Relaxed surfaces of In3Tl3Se2S4 (C2/m)

Miller indices refer to the conventional cell with roughly a = 6.8 Å, b = 11.8 Å, c = 7.9 Å, beta = 106.6°. A slab's termination, or an adsorbate's site, needn't be the most stable one. Unless it was free, the lattice is the bulk crystal's, which may come from another functional.

A (001) slab (12 In, 16 S, 8 Se and 12 Tl atoms), relaxed in r2SCAN:
48
Lattice="6.8036 0 0 -0.0021 11.7829 0 0 0 29.5174" pbc="T T F"
Tl 4.408 0.305 7.579
Tl 1.045 5.906 7.56
Tl 4.426 7.75 7.562
Se 2.24 3.912 9.426
Se 5.626 9.82 9.376
S 5.686 5.948 9.519
S 2.273 7.823 9.515
S 2.31 0.038 9.604
S 5.68 1.938 9.604
In 0.017 0.032 10.978
In 3.495 1.908 11.029
In 6.788 3.954 10.973
In 3.334 5.852 10.963
In 0.026 7.826 10.986
In 3.361 9.888 10.966
S 1.097 9.816 12.342
S 4.543 3.96 12.37
S 1.113 5.908 12.416
Se 4.494 7.834 12.487
S 4.601 11.749 12.477
Se 1.168 1.972 12.573
Tl 5.587 2.03 14.73
Tl 5.747 5.834 14.727
Tl 5.675 9.796 14.715
Tl 2.268 3.965 14.802
Tl 2.196 7.927 14.79
Tl 2.356 11.731 14.787
Se 6.778 0.006 16.944
S 3.342 2.012 17.04
Se 3.45 5.927 17.031
S 0.027 7.853 17.101
S 3.4 9.801 17.147
S 0.043 3.945 17.176
In 4.45 0.07 18.489
In 1.125 1.947 18.539
In 1.113 5.935 18.531
In 1.156 9.807 18.545
In 4.583 3.873 18.551
In 4.609 7.909 18.554
S 2.266 0.04 19.914
S 5.636 1.94 19.914
S 5.671 5.938 20.002
S 2.258 7.813 19.998
Se 2.317 3.941 20.141
Se 5.703 9.849 20.091
Tl 3.538 1.673 21.939
Tl 3.517 6.011 21.956
Tl 0.095 7.855 21.958

A (001) slab (6 In, 8 S, 4 Se and 6 Tl atoms), relaxed in r2SCAN with the first 12 atoms held:
24
Lattice="6.8025 0 0 -3.4012 5.8924 0 0 0 29.3955" pbc="T T F"
Tl 2.259 0 12.403
Tl -1.142 2.063 12.403
Tl 2.259 3.83 12.403
Se 6.789 0 14.637
S 3.381 1.945 14.759
S -0.021 3.947 14.759
In 4.518 0 16.183
In 1.117 2.042 16.183
In 4.518 3.851 16.183
S 5.656 1.945 17.607
S 2.255 3.947 17.607
Se 2.248 0 17.729
S -1.102 1.948 7.027
S 2.3 3.944 7.027
In 6.592 0 8.483
In 3.594 2.254 8.493
In 0.193 3.638 8.493
S 1.308 1.769 9.76
S -2.094 4.123 9.76
Se 4.419 0 9.947
Tl 4.302 2.341 20.167
Tl 0.901 3.551 20.167
Tl 1.116 0 20.791
Se 5.15 0 21.386

A (10-1) slab (12 In, 16 S, 8 Se and 12 Tl atoms), relaxed in r2SCAN:
48
Lattice="8.8063 0 0 0 11.7847 0 0 0 23.6502" pbc="T T F"
Se 5.246 0 6.968
S 5.212 3.971 7.216
S 5.212 7.814 7.216
Tl 2.373 5.892 7.265
Tl 2.353 2.048 7.414
Tl 2.353 9.736 7.414
Se 0.029 0 7.578
In 6.821 2.043 7.719
S 8.679 3.944 7.715
S 8.679 7.841 7.715
In 6.821 9.741 7.719
In 6.791 5.892 7.774
Tl 4.404 0 10.079
Tl 4.378 3.836 10.231
Tl 4.378 7.949 10.231
In 8.783 0 10.341
S 6.937 1.918 10.284
S 6.937 9.867 10.284
In 8.776 3.865 10.378
Se 1.851 5.892 10.436
Se 6.848 5.892 10.446
In 8.776 7.92 10.378
S 1.733 1.947 10.549
S 1.733 9.838 10.549
S 0.012 3.945 13.101
S 0.012 7.839 13.101
Se 3.703 0 13.204
Se 8.7 0 13.214
In 1.775 2.028 13.273
In 1.768 5.892 13.31
In 1.775 9.757 13.273
Tl 6.173 2.056 13.419
S 3.614 3.974 13.366
S 3.614 7.81 13.366
Tl 6.173 9.728 13.419
Tl 6.148 5.892 13.572
In 3.761 0 15.876
S 1.873 1.949 15.935
In 3.731 3.849 15.931
In 3.731 7.936 15.931
S 1.873 9.836 15.935
Se 1.716 5.892 16.072
Tl 8.198 3.844 16.236
Tl 8.198 7.941 16.236
Tl 8.178 0 16.385
S 5.34 1.922 16.434
S 5.34 9.863 16.434
Se 5.305 5.892 16.683

A (131) slab (12 In, 16 S, 8 Se and 12 Tl atoms), relaxed in r2SCAN:
48
Lattice="9.6489 0 0 4.8692 10.7699 0 0 0 23.6471" pbc="T T F"
Se 4.096 3.997 7.063
S 12.039 7.503 7.063
S 5.762 0.383 7.28
Tl 7.585 3.359 7.27
Tl 5.96 6.881 7.41
Tl 13.909 10.583 7.391
Se 7.364 9.715 7.582
S 10.537 2.538 7.684
In 11.378 5.119 7.726
S 8.893 6.122 7.722
In 9.938 8.709 7.725
In 3.492 1.515 7.755
Tl 12.955 7.862 10.056
Tl 4.774 4.334 10.222
Tl 6.455 0.714 10.26
S 3.319 1.479 10.312
In 10.513 2.502 10.3
S 11.343 5.064 10.282
In 8.875 6.095 10.377
Se 9.862 8.662 10.419
In 7.26 9.714 10.414
S 0.009 0.008 10.505
Se 7.962 3.542 10.491
S 6.48 7.19 10.531
S 8.853 6.087 13.143
S 7.251 9.675 13.116
Se 10.549 2.554 13.156
In 6.47 7.151 13.233
Se 3.868 8.204 13.228
In 9.635 0 13.27
In 7.997 3.593 13.347
S 5.543 4.616 13.335
S 7.168 1.031 13.365
Tl 4.087 1.761 13.425
Tl 12.055 5.382 13.388
Tl 10.424 9.003 13.591
In 7.132 0.977 15.921
In 5.37 4.58 15.892
In 3.792 8.156 15.922
S 14.487 10.743 15.925
S 7.973 3.557 15.963
Se 6.366 7.15 16.066
Tl 7.77 9.985 16.237
Tl 9.471 6.282 16.256
Tl 1.276 2.737 16.377
S 3.1 5.713 16.367
Se 4.765 2.098 16.584
S 11.341 9.362 16.584

A (11-1) slab (6 In, 8 S, 4 Se and 6 Tl atoms), relaxed in r2SCAN:
24
Lattice="6.8036 0 0 2.2589 8.5116 0 0 0 24.5457" pbc="T T F"
Se 1.932 2.644 7.102
Tl 7.861 5.436 7.786
In 6.716 1.846 8.431
S 4.683 0.498 8.487
S 5.55 3.995 9.126
In 3.323 2.498 9.457
Tl 4.428 6.782 9.592
S 1.21 1.348 10.572
S 2.244 4.707 10.612
Tl 7.93 7.816 11.135
In 6.83 3.623 11.513
Se 4.624 2.173 12.198
Se 5.578 5.953 12.347
In 3.372 4.503 13.033
Tl 2.272 0.31 13.411
S 1.155 3.419 13.934
S 2.189 6.778 13.973
Tl 5.774 1.344 14.954
In 6.88 5.628 15.088
S 4.652 4.131 15.42
In 3.487 6.28 16.114
S 5.519 7.628 16.058
Tl 2.341 2.69 16.76
Se 1.467 5.481 17.444
